Relaxed structures from a DFT study of the etch step (*O)3SiH + HF(g) + NH3(g) → (*O)3SiF + H2(g) + NH3(g) (HF replacing H, with NH3 as the proton's relay) on α-cristobalite SiO2(101) with 4.9 Si-H per nm²

They can include metastable forms, forms that only their symmetry keeps from distorting, and reference structures, such as a clean host or a free molecule. Many lattices were held, and may come from another functional. Learned potentials proposed many of the starting structures, and made any amorphous part.

A slab (1 F, 20 H, 1 N, 56 O and 32 Si atoms), relaxed in r2SCAN+rVV10 with the first 40 atoms held:
110
Lattice="12.8567 0 0 -2.0524 12.6918 0 0 0 25" pbc="T T F"
H 7.08 2.814 6
H 3.353 5.987 6
H -0.375 9.16 6
H 8.755 12.333 6
H 1.73 0.184 6.474
H 10.859 3.357 6.474
H 7.132 6.53 6.474
H 3.405 9.703 6.474
O 5.86 1.102 7.332
O 2.133 4.275 7.332
O 11.262 7.448 7.332
O 7.535 10.621 7.332
Si 6.589 2.542 7.355
Si 2.862 5.715 7.355
Si -0.866 8.888 7.355
Si 8.264 12.061 7.355
Si 2.254 0.295 7.843
O 9.267 0.518 7.774
Si 11.383 3.467 7.843
O 5.539 3.691 7.774
Si 7.656 6.64 7.843
O 1.812 6.864 7.774
Si 3.929 9.813 7.843
O 10.941 10.037 7.774
O 0 2.816 7.898
O 9.129 5.989 7.898
O 5.402 9.162 7.898
O 1.675 12.335 7.898
Si 5.232 0.017 8.345
O 2.383 1.84 8.29
Si 1.505 3.19 8.345
O 11.512 5.013 8.29
Si 10.634 6.363 8.345
O 7.785 8.186 8.29
Si 6.907 9.536 8.345
O 4.058 11.358 8.29
O 7.806 2.577 8.414
O 4.078 5.75 8.414
O 0.351 8.923 8.414
O 9.481 12.096 8.414
Si 9.104 1.719 8.844
Si 5.378 4.894 8.844
Si 1.65 8.066 8.846
Si 10.779 11.241 8.841
O 10.408 2.675 8.865
O 6.683 5.847 8.866
O 2.955 9.016 8.866
O -0.775 12.195 8.869
O 5.263 0.643 9.832
O 1.52 3.798 9.846
O 10.679 6.979 9.839
O 6.967 10.15 9.838
O 8.906 1.114 10.32
O 5.168 4.315 10.333
O 1.433 7.469 10.328
O 10.56 10.666 10.336
Si 4.728 0.441 11.347
O 0.057 2.152 11.287
Si 0.897 3.545 11.309
O 9.293 5.308 11.319
Si 10.085 6.713 11.31
Si 6.366 9.962 11.323
O 5.591 8.541 11.369
O 1.892 11.716 11.402
O 3.658 1.622 11.668
O -0.116 4.742 11.693
O 9.059 7.908 11.682
O 5.439 11.195 11.693
Si 5.724 4.513 11.837
Si 2.017 7.662 11.824
Si -1.676 10.848 11.815
Si 9.358 1.293 11.855
O 3.489 7.004 11.926
O -0.209 10.221 11.905
O 7.182 3.83 11.978
O 10.843 0.594 12.072
O 9.599 2.858 12.223
O 5.901 6.074 12.229
O 2.139 9.206 12.242
Si 12.385 1.052 12.344
O -1.618 12.407 12.261
O 5.93 0.575 12.405
O 2.053 3.518 12.437
Si 8.709 4.202 12.354
O 11.255 6.749 12.427
Si 4.994 7.413 12.364
O 7.587 9.951 12.417
Si 1.312 10.587 12.404
Si 3.444 2.754 12.803
O 4.673 3.81 12.84
Si -0.265 5.909 12.812
O 1.024 6.88 12.835
Si 8.902 9.078 12.775
O 10.176 10.083 12.846
O 8.364 0.588 12.87
Si 4.974 12.146 12.965
F 3.749 11.11 13.483
H 8.354 12.124 13.577
H 12.476 1.589 13.717
H 8.81 4.719 13.729
H 5.044 7.89 13.754
H 1.224 11.032 13.795
H 3.31 2.176 14.145
H 8.737 8.544 14.139
H -0.431 5.339 14.154
H 5.55 11.825 14.355
H 6.977 11.804 14.478
N 8.036 11.907 14.536
H 8.482 11.057 14.875
H 10.312 0.003 15.14

A slab (1 F, 20 H, 1 N, 56 O and 32 Si atoms), relaxed in r2SCAN+rVV10 with the first 40 atoms held:
110
Lattice="12.8567 0 0 -2.0524 12.6918 0 0 0 25" pbc="T T F"
H 7.08 2.814 6
H 3.353 5.987 6
H -0.375 9.16 6
H 8.755 12.333 6
H 1.73 0.184 6.474
H 10.859 3.357 6.474
H 7.132 6.53 6.474
H 3.405 9.703 6.474
O 5.86 1.102 7.332
O 2.133 4.275 7.332
O 11.262 7.448 7.332
O 7.535 10.621 7.332
Si 6.589 2.542 7.355
Si 2.862 5.715 7.355
Si -0.866 8.888 7.355
Si 8.264 12.061 7.355
Si 2.254 0.295 7.843
O 9.267 0.518 7.774
Si 11.383 3.467 7.843
O 5.539 3.691 7.774
Si 7.656 6.64 7.843
O 1.812 6.864 7.774
Si 3.929 9.813 7.843
O 10.941 10.037 7.774
O 0 2.816 7.898
O 9.129 5.989 7.898
O 5.402 9.162 7.898
O 1.675 12.335 7.898
Si 5.232 0.017 8.345
O 2.383 1.84 8.29
Si 1.505 3.19 8.345
O 11.512 5.013 8.29
Si 10.634 6.363 8.345
O 7.785 8.186 8.29
Si 6.907 9.536 8.345
O 4.058 11.358 8.29
O 7.806 2.577 8.414
O 4.078 5.75 8.414
O 0.351 8.923 8.414
O 9.481 12.096 8.414
Si 9.105 1.721 8.843
Si 5.377 4.893 8.845
Si 1.649 8.065 8.845
Si 10.779 11.238 8.845
O 10.41 2.673 8.868
O 6.682 5.846 8.867
O 2.954 9.02 8.867
O -0.773 12.193 8.867
O 5.265 0.644 9.836
O 1.538 3.814 9.836
O 10.663 6.988 9.835
O 6.936 10.161 9.835
O 8.906 1.129 10.333
O 5.171 4.297 10.33
O 1.441 7.469 10.328
O 10.57 10.649 10.331
Si 4.694 0.368 11.319
O 0.214 2.102 11.308
Si 0.963 3.537 11.317
O 9.328 5.3 11.322
Si 10.087 6.731 11.322
O 5.611 8.456 11.323
Si 6.38 9.876 11.322
O 1.909 11.622 11.328
O 3.653 1.528 11.732
O -0.082 4.697 11.723
O 9.061 7.904 11.725
O 5.338 11.052 11.722
Si 9.508 1.3 11.822
Si 5.77 4.455 11.823
Si 2.046 7.618 11.82
Si -1.677 10.789 11.821
O 10.968 0.618 11.938
O 7.235 3.781 11.912
O 3.512 6.946 11.897
O -0.204 10.131 11.885
Si 12.49 1.004 12.348
O 9.647 2.849 12.251
Si 8.741 4.194 12.348
O 5.921 6.007 12.25
Si 5.016 7.348 12.349
O 2.197 9.17 12.25
Si 1.301 10.515 12.346
O -1.534 12.344 12.258
O 5.905 0.408 12.395
O 2.158 3.559 12.407
O 11.293 6.739 12.401
O 7.576 9.915 12.399
O 8.518 0.52 12.837
Si 3.481 2.719 12.827
O 4.773 3.691 12.836
Si -0.249 5.888 12.818
O 1.052 6.851 12.833
O 10.202 10.023 12.843
Si 5.171 12.257 12.774
Si 8.887 9.073 12.859
H 12.549 1.53 13.72
H 8.784 4.705 13.725
H 5.049 7.864 13.723
H 1.332 11.031 13.721
H 8.296 11.941 14.086
H 3.307 2.174 14.175
H -0.426 5.341 14.166
H 8.718 8.46 14.172
F 4.98 11.673 14.226
N 8.494 11.388 14.914
H 9.448 11.598 15.189
H 7.89 11.746 15.646
H 6.735 9.394 15.725
H 6.225 8.976 16.073

A slab (1 F, 20 H, 1 N, 56 O and 32 Si atoms), relaxed in r2SCAN+rVV10 with the first 40 atoms held:
110
Lattice="12.8567 0 0 -2.0524 12.6918 0 0 0 25" pbc="T T F"
H 7.08 2.814 6
H 3.353 5.987 6
H -0.375 9.16 6
H 8.755 12.333 6
H 1.73 0.184 6.474
H 10.859 3.357 6.474
H 7.132 6.53 6.474
H 3.405 9.703 6.474
O 5.86 1.102 7.332
O 2.133 4.275 7.332
O 11.262 7.448 7.332
O 7.535 10.621 7.332
Si 6.589 2.542 7.355
Si 2.862 5.715 7.355
Si -0.866 8.888 7.355
Si 8.264 12.061 7.355
Si 2.254 0.295 7.843
O 9.267 0.518 7.774
Si 11.383 3.467 7.843
O 5.539 3.691 7.774
Si 7.656 6.64 7.843
O 1.812 6.864 7.774
Si 3.929 9.813 7.843
O 10.941 10.037 7.774
O 0 2.816 7.898
O 9.129 5.989 7.898
O 5.402 9.162 7.898
O 1.675 12.335 7.898
Si 5.232 0.017 8.345
O 2.383 1.84 8.29
Si 1.505 3.19 8.345
O 11.512 5.013 8.29
Si 10.634 6.363 8.345
O 7.785 8.186 8.29
Si 6.907 9.536 8.345
O 4.058 11.358 8.29
O 7.806 2.577 8.414
O 4.078 5.75 8.414
O 0.351 8.923 8.414
O 9.481 12.096 8.414
Si 9.106 1.721 8.842
Si 5.377 4.893 8.845
Si 1.649 8.066 8.845
Si 10.779 11.238 8.846
O 10.41 2.674 8.868
O 6.682 5.846 8.867
O 2.954 9.02 8.867
O -0.773 12.193 8.867
O 5.265 0.64 9.839
O 1.535 3.811 9.838
O 10.66 6.989 9.835
O 6.937 10.163 9.834
O 8.909 1.127 10.331
O 5.17 4.298 10.329
O 1.441 7.471 10.329
O 10.567 10.645 10.329
Si 4.681 0.368 11.317
O 0.197 2.109 11.313
Si 0.954 3.54 11.318
O 9.312 5.309 11.318
Si 10.075 6.74 11.32
O 5.587 8.462 11.308
Si 6.368 9.877 11.315
O 1.885 11.627 11.32
O 3.649 1.537 11.725
O -0.086 4.707 11.718
O 9.054 7.916 11.722
O 5.33 11.06 11.707
Si 9.5 1.303 11.823
Si 5.763 4.462 11.824
Si 2.036 7.625 11.824
Si -1.689 10.788 11.823
O 7.227 3.786 11.921
O 3.5 6.949 11.915
O -0.217 10.126 11.898
O 10.957 0.617 11.958
O 9.642 2.855 12.242
O 5.914 6.016 12.246
O 2.19 9.178 12.25
O -1.539 12.346 12.245
Si 8.736 4.199 12.346
Si 5.009 7.357 12.346
Si 1.288 10.52 12.346
O 5.883 0.393 12.407
Si 12.485 1.003 12.352
O 2.147 3.559 12.41
O 11.278 6.739 12.404
O 7.551 9.905 12.404
O 8.497 0.533 12.833
Si 3.474 2.724 12.824
O 4.763 3.701 12.836
Si -0.26 5.894 12.816
O 1.036 6.863 12.834
O 10.187 10.027 12.842
Si 5.161 12.257 12.766
Si 8.873 9.079 12.866
H 12.554 1.522 13.726
H 8.789 4.708 13.723
H 5.058 7.88 13.716
H 1.327 11.041 13.719
H 3.303 2.174 14.171
H -0.433 5.341 14.162
H 8.71 8.436 14.166
F 4.991 11.656 14.218
H 8.329 11.938 14.197
N 8.293 11.228 14.923
H 7.353 11.269 15.305
H 8.925 11.525 15.659
H 6.797 8.943 16.005
H 6.124 8.893 16.32

A slab (1 F, 20 H, 1 N, 56 O and 32 Si atoms), relaxed in r2SCAN+rVV10 with the first 40 atoms held:
110
Lattice="12.8567 0 0 -2.0524 12.6918 0 0 0 25" pbc="T T F"
H 7.08 2.814 6
H 3.353 5.987 6
H -0.375 9.16 6
H 8.755 12.333 6
H 1.73 0.184 6.474
H 10.859 3.357 6.474
H 7.132 6.53 6.474
H 3.405 9.703 6.474
O 5.86 1.102 7.332
O 2.133 4.275 7.332
O 11.262 7.448 7.332
O 7.535 10.621 7.332
Si 6.589 2.542 7.355
Si 2.862 5.715 7.355
Si -0.866 8.888 7.355
Si 8.264 12.061 7.355
Si 2.254 0.295 7.843
O 9.267 0.518 7.774
Si 11.383 3.467 7.843
O 5.539 3.691 7.774
Si 7.656 6.64 7.843
O 1.812 6.864 7.774
Si 3.929 9.813 7.843
O 10.941 10.037 7.774
O 0 2.816 7.898
O 9.129 5.989 7.898
O 5.402 9.162 7.898
O 1.675 12.335 7.898
Si 5.232 0.017 8.345
O 2.383 1.84 8.29
Si 1.505 3.19 8.345
O 11.512 5.013 8.29
Si 10.634 6.363 8.345
O 7.785 8.186 8.29
Si 6.907 9.536 8.345
O 4.058 11.358 8.29
O 7.806 2.577 8.414
O 4.078 5.75 8.414
O 0.351 8.923 8.414
O 9.481 12.096 8.414
Si 9.104 1.72 8.846
Si 5.377 4.893 8.844
Si 1.65 8.066 8.846
Si 10.779 11.238 8.846
O 10.409 2.674 8.868
O 6.682 5.845 8.868
O 2.955 9.019 8.866
O -0.774 12.194 8.867
O 5.242 0.649 9.831
O 1.535 3.826 9.83
O 10.67 6.991 9.835
O 6.955 10.159 9.834
O 8.897 1.136 10.337
O 5.175 4.3 10.334
O 1.446 7.473 10.331
O 10.575 10.646 10.331
Si 4.709 0.39 11.334
O 0.242 2.122 11.337
Si 0.978 3.56 11.319
O 9.34 5.293 11.313
Si 10.098 6.724 11.318
O 5.615 8.473 11.324
Si 6.381 9.897 11.317
O 1.915 11.649 11.374
O 3.672 1.558 11.748
O -0.074 4.716 11.725
O 9.056 7.887 11.723
O 5.353 11.079 11.699
Si 9.512 1.292 11.823
Si 5.774 4.472 11.822
Si 2.047 7.639 11.823
Si -1.667 10.802 11.818
O 10.982 0.632 11.895
O 7.239 3.796 11.936
O 3.513 6.962 11.907
O -0.199 10.139 11.891
O 5.924 6.024 12.245
O 2.203 9.188 12.248
O -1.526 12.356 12.244
Si 12.492 1.011 12.349
O 9.648 2.845 12.263
Si 8.756 4.194 12.347
Si 5.019 7.367 12.346
O 5.958 0.455 12.356
O 2.192 3.617 12.385
O 11.291 6.745 12.408
O 7.577 9.924 12.406
Si 1.302 10.532 12.378
Si 3.482 2.745 12.839
Si -0.241 5.903 12.823
O 1.052 6.875 12.838
Si 8.896 9.076 12.822
O 10.196 10.038 12.836
Si 5.174 12.249 12.809
O 8.532 0.53 12.86
O 4.8 3.704 12.862
H 12.524 1.518 13.728
H 8.807 4.716 13.722
H 5.064 7.877 13.723
H 1.316 11.016 13.761
H 4.987 11.685 14.145
H 3.279 2.233 14.192
H -0.418 5.355 14.171
H 8.718 8.527 14.169
H 6.222 2.817 14.37
H 7.511 1.845 14.641
N 6.611 2.132 15.013
H 5.527 0.966 15.124
F 4.823 0.282 15.152
H 6.777 2.595 15.9

A slab (1 F, 20 H, 1 N, 56 O and 32 Si atoms), relaxed in r2SCAN+rVV10 with the first 40 atoms held:
110
Lattice="12.8567 0 0 -2.0524 12.6918 0 0 0 25" pbc="T T F"
H 7.08 2.814 6
H 3.353 5.987 6
H -0.375 9.16 6
H 8.755 12.333 6
H 1.73 0.184 6.474
H 10.859 3.357 6.474
H 7.132 6.53 6.474
H 3.405 9.703 6.474
O 5.86 1.102 7.332
O 2.133 4.275 7.332
O 11.262 7.448 7.332
O 7.535 10.621 7.332
Si 6.589 2.542 7.355
Si 2.862 5.715 7.355
Si -0.866 8.888 7.355
Si 8.264 12.061 7.355
Si 2.254 0.295 7.843
O 9.267 0.518 7.774
Si 11.383 3.467 7.843
O 5.539 3.691 7.774
Si 7.656 6.64 7.843
O 1.812 6.864 7.774
Si 3.929 9.813 7.843
O 10.941 10.037 7.774
O 0 2.816 7.898
O 9.129 5.989 7.898
O 5.402 9.162 7.898
O 1.675 12.335 7.898
Si 5.232 0.017 8.345
O 2.383 1.84 8.29
Si 1.505 3.19 8.345
O 11.512 5.013 8.29
Si 10.634 6.363 8.345
O 7.785 8.186 8.29
Si 6.907 9.536 8.345
O 4.058 11.358 8.29
O 7.806 2.577 8.414
O 4.078 5.75 8.414
O 0.351 8.923 8.414
O 9.481 12.096 8.414
Si 9.104 1.721 8.843
Si 5.377 4.893 8.844
Si 1.649 8.066 8.845
Si 10.779 11.238 8.847
O 10.409 2.674 8.868
O 6.682 5.846 8.868
O 2.954 9.019 8.867
O -0.772 12.192 8.866
O 5.274 0.643 9.836
O 1.538 3.806 9.84
O 10.658 6.99 9.837
O 6.942 10.159 9.836
O 8.889 1.138 10.332
O 5.171 4.294 10.328
O 1.447 7.467 10.328
O 10.57 10.642 10.328
Si 4.718 0.344 11.32
O 0.263 2.051 11.315
Si 0.982 3.496 11.323
O 9.377 5.239 11.296
Si 10.101 6.688 11.322
O 5.652 8.432 11.326
Si 6.403 9.864 11.327
O 1.946 11.59 11.309
O 3.665 1.491 11.743
O -0.074 4.644 11.746
O 5.354 11.021 11.746
Si 9.521 1.268 11.811
Si 5.784 4.433 11.816
Si 2.061 7.601 11.817
O 9.035 7.81 11.772
O -0.18 10.115 11.846
Si -1.661 10.762 11.815
O 10.986 0.611 11.86
O 7.253 3.763 11.886
O 3.532 6.937 11.882
O 9.654 2.81 12.296
Si 8.758 4.161 12.331
O 5.933 5.981 12.262
Si 5.037 7.329 12.341
O 2.209 9.147 12.269
Si 1.315 10.498 12.328
O -1.527 12.307 12.269
O 5.923 0.38 12.401
Si 12.492 0.962 12.352
O 2.19 3.545 12.4
O 11.314 6.705 12.393
O 7.614 9.902 12.392
O 8.527 0.507 12.839
Si 3.501 2.692 12.825
O 4.805 3.651 12.834
Si -0.229 5.856 12.816
O 1.076 6.813 12.824
Si 8.911 9.037 12.844
O 10.256 9.922 12.81
Si 5.182 12.219 12.823
H 12.531 1.537 13.701
H 8.784 4.7 13.701
H 5.06 7.846 13.717
H 1.332 11.029 13.699
H 3.324 2.16 14.179
H -0.41 5.329 14.174
H 8.711 8.52 14.199
H 5.01 11.702 14.185
F 9.199 11.967 14.596
H 9.095 1.308 14.902
H 10.755 0.039 14.972
H 10.417 2.156 15.369
N 9.928 1.274 15.482
H 9.637 1.207 16.451

A slab (1 F, 20 H, 1 N, 56 O and 32 Si atoms), relaxed in r2SCAN+rVV10 with the first 40 atoms held:
110
Lattice="12.8567 0 0 -2.0524 12.6918 0 0 0 25" pbc="T T F"
H 7.08 2.814 6
H 3.353 5.987 6
H -0.375 9.16 6
H 8.755 12.333 6
H 1.73 0.184 6.474
H 10.859 3.357 6.474
H 7.132 6.53 6.474
H 3.405 9.703 6.474
O 5.86 1.102 7.332
O 2.133 4.275 7.332
O 11.262 7.448 7.332
O 7.535 10.621 7.332
Si 6.589 2.542 7.355
Si 2.862 5.715 7.355
Si -0.866 8.888 7.355
Si 8.264 12.061 7.355
Si 2.254 0.295 7.843
O 9.267 0.518 7.774
Si 11.383 3.467 7.843
O 5.539 3.691 7.774
Si 7.656 6.64 7.843
O 1.812 6.864 7.774
Si 3.929 9.813 7.843
O 10.941 10.037 7.774
O 0 2.816 7.898
O 9.129 5.989 7.898
O 5.402 9.162 7.898
O 1.675 12.335 7.898
Si 5.232 0.017 8.345
O 2.383 1.84 8.29
Si 1.505 3.19 8.345
O 11.512 5.013 8.29
Si 10.634 6.363 8.345
O 7.785 8.186 8.29
Si 6.907 9.536 8.345
O 4.058 11.358 8.29
O 7.806 2.577 8.414
O 4.078 5.75 8.414
O 0.351 8.923 8.414
O 9.481 12.096 8.414
Si 9.106 1.718 8.848
Si 5.377 4.893 8.846
Si 1.649 8.066 8.844
Si 10.779 11.239 8.843
O 10.407 2.676 8.865
O 6.681 5.848 8.866
O 2.955 9.02 8.867
O -0.772 12.191 8.867
O 5.259 0.643 9.836
O 1.537 3.823 9.833
O 10.666 6.99 9.835
O 6.936 10.158 9.839
O 8.923 1.099 10.324
O 5.172 4.305 10.333
O 1.439 7.477 10.33
O 10.57 10.647 10.331
Si 4.663 0.386 11.312
O 0.164 2.144 11.293
Si 0.938 3.564 11.308
O 9.271 5.344 11.326
Si 10.074 6.742 11.314
O 5.599 8.479 11.341
Si 6.348 9.909 11.318
O 1.846 11.653 11.314
O 3.632 1.564 11.703
O -0.088 4.749 11.697
O 9.062 7.949 11.689
O 5.309 11.081 11.707
Si 9.501 1.312 11.825
Si 5.754 4.469 11.833
Si 2.025 7.645 11.826
Si -1.692 10.834 11.821
O 7.214 3.796 11.948
O 3.491 6.975 11.927
O -0.24 10.14 11.938
O 10.957 0.623 11.973
O 9.645 2.882 12.143
O 2.179 9.202 12.239
O -1.532 12.388 12.225
Si 8.734 4.199 12.347
O 5.902 6.026 12.252
Si 1.276 10.542 12.348
O 5.851 0.406 12.411
Si 12.478 1.045 12.356
O 2.124 3.576 12.409
O 11.261 6.758 12.413
Si 5.002 7.366 12.359
O 7.545 9.956 12.418
O 8.477 0.55 12.816
Si 3.452 2.738 12.814
O 4.737 3.72 12.837
Si -0.269 5.913 12.817
O 1.018 6.897 12.839
Si 8.876 9.103 12.806
Si 5.135 12.271 12.802
O 10.147 10.107 12.852
H 12.599 1.559 13.722
H 8.819 4.683 13.729
H 5.048 7.88 13.735
H 1.339 11.061 13.722
H 8.703 8.538 14.149
H 8.094 11.716 14.057
H 3.284 2.173 14.155
H -0.438 5.348 14.157
H 4.986 11.71 14.151
F 10.241 1.874 14.879
H 10.34 0.898 14.967
N 8.405 12.018 14.976
H 9.333 11.634 15.122
H 7.787 11.594 15.66

A slab (1 F, 20 H, 1 N, 56 O and 32 Si atoms), relaxed in r2SCAN+rVV10 with the first 40 atoms held:
110
Lattice="12.8567 0 0 -2.0524 12.6918 0 0 0 25" pbc="T T F"
H 7.08 2.814 6
H 3.353 5.987 6
H -0.375 9.16 6
H 8.755 12.333 6
H 1.73 0.184 6.474
H 10.859 3.357 6.474
H 7.132 6.53 6.474
H 3.405 9.703 6.474
O 5.86 1.102 7.332
O 2.133 4.275 7.332
O 11.262 7.448 7.332
O 7.535 10.621 7.332
Si 6.589 2.542 7.355
Si 2.862 5.715 7.355
Si -0.866 8.888 7.355
Si 8.264 12.061 7.355
Si 2.254 0.295 7.843
O 9.267 0.518 7.774
Si 11.383 3.467 7.843
O 5.539 3.691 7.774
Si 7.656 6.64 7.843
O 1.812 6.864 7.774
Si 3.929 9.813 7.843
O 10.941 10.037 7.774
O 0 2.816 7.898
O 9.129 5.989 7.898
O 5.402 9.162 7.898
O 1.675 12.335 7.898
Si 5.232 0.017 8.345
O 2.383 1.84 8.29
Si 1.505 3.19 8.345
O 11.512 5.013 8.29
Si 10.634 6.363 8.345
O 7.785 8.186 8.29
Si 6.907 9.536 8.345
O 4.058 11.358 8.29
O 7.806 2.577 8.414
O 4.078 5.75 8.414
O 0.351 8.923 8.414
O 9.481 12.096 8.414
Si 9.103 1.722 8.843
Si 5.376 4.892 8.847
Si 1.65 8.065 8.845
Si 10.779 11.239 8.844
O 10.411 2.671 8.868
O 6.682 5.846 8.866
O 2.954 9.02 8.868
O -0.773 12.193 8.868
O 5.262 0.641 9.835
O 1.549 3.815 9.836
O 10.668 6.977 9.841
O 6.937 10.162 9.837
O 8.894 1.13 10.328
O 5.159 4.3 10.329
O 1.444 7.469 10.33
O 10.575 10.644 10.33
Si 4.725 0.342 11.326
O 0.277 2.068 11.305
Si 1.005 3.513 11.323
O 9.413 5.21 11.319
Si 10.119 6.661 11.325
O 5.658 8.403 11.293
Si 6.382 9.848 11.32
O 1.936 11.593 11.322
O -0.058 4.651 11.749
Si 9.518 1.245 11.811
O 3.67 1.482 11.764
O 7.268 3.775 11.822
Si 5.795 4.426 11.812
Si 2.066 7.6 11.817
O 9.061 7.805 11.754
Si -1.664 10.767 11.817
O 5.317 10.975 11.767
O 11 0.601 11.858
O 3.534 6.934 11.876
O -0.192 10.111 11.879
Si 12.504 0.977 12.319
O 9.646 2.779 12.311
O 5.939 5.974 12.265
Si 5.043 7.318 12.329
O 2.205 9.146 12.271
Si 1.315 10.497 12.341
O -1.525 12.313 12.282
O 5.947 0.376 12.381
O 2.203 3.542 12.406
Si 8.751 4.137 12.353
O 11.331 6.715 12.398
O 7.595 9.875 12.392
O 8.591 0.392 12.816
Si 3.52 2.693 12.84
O 4.815 3.653 12.829
Si -0.217 5.859 12.822
O 1.088 6.814 12.833
Si 8.904 9.018 12.821
O 10.209 9.978 12.825
Si 5.183 12.199 12.833
H 12.514 1.512 13.693
H 8.783 4.709 13.703
H 5.069 7.862 13.695
H 1.334 11.021 13.714
H 3.328 2.174 14.196
H -0.403 5.327 14.177
H 8.723 8.505 14.182
H 4.996 11.691 14.195
F 7.391 2.499 14.553
H 8.257 2.217 14.928
H 9.806 0.802 15.037
H 10.405 2.321 15.026
N 9.674 1.735 15.417
H 9.818 1.687 16.419
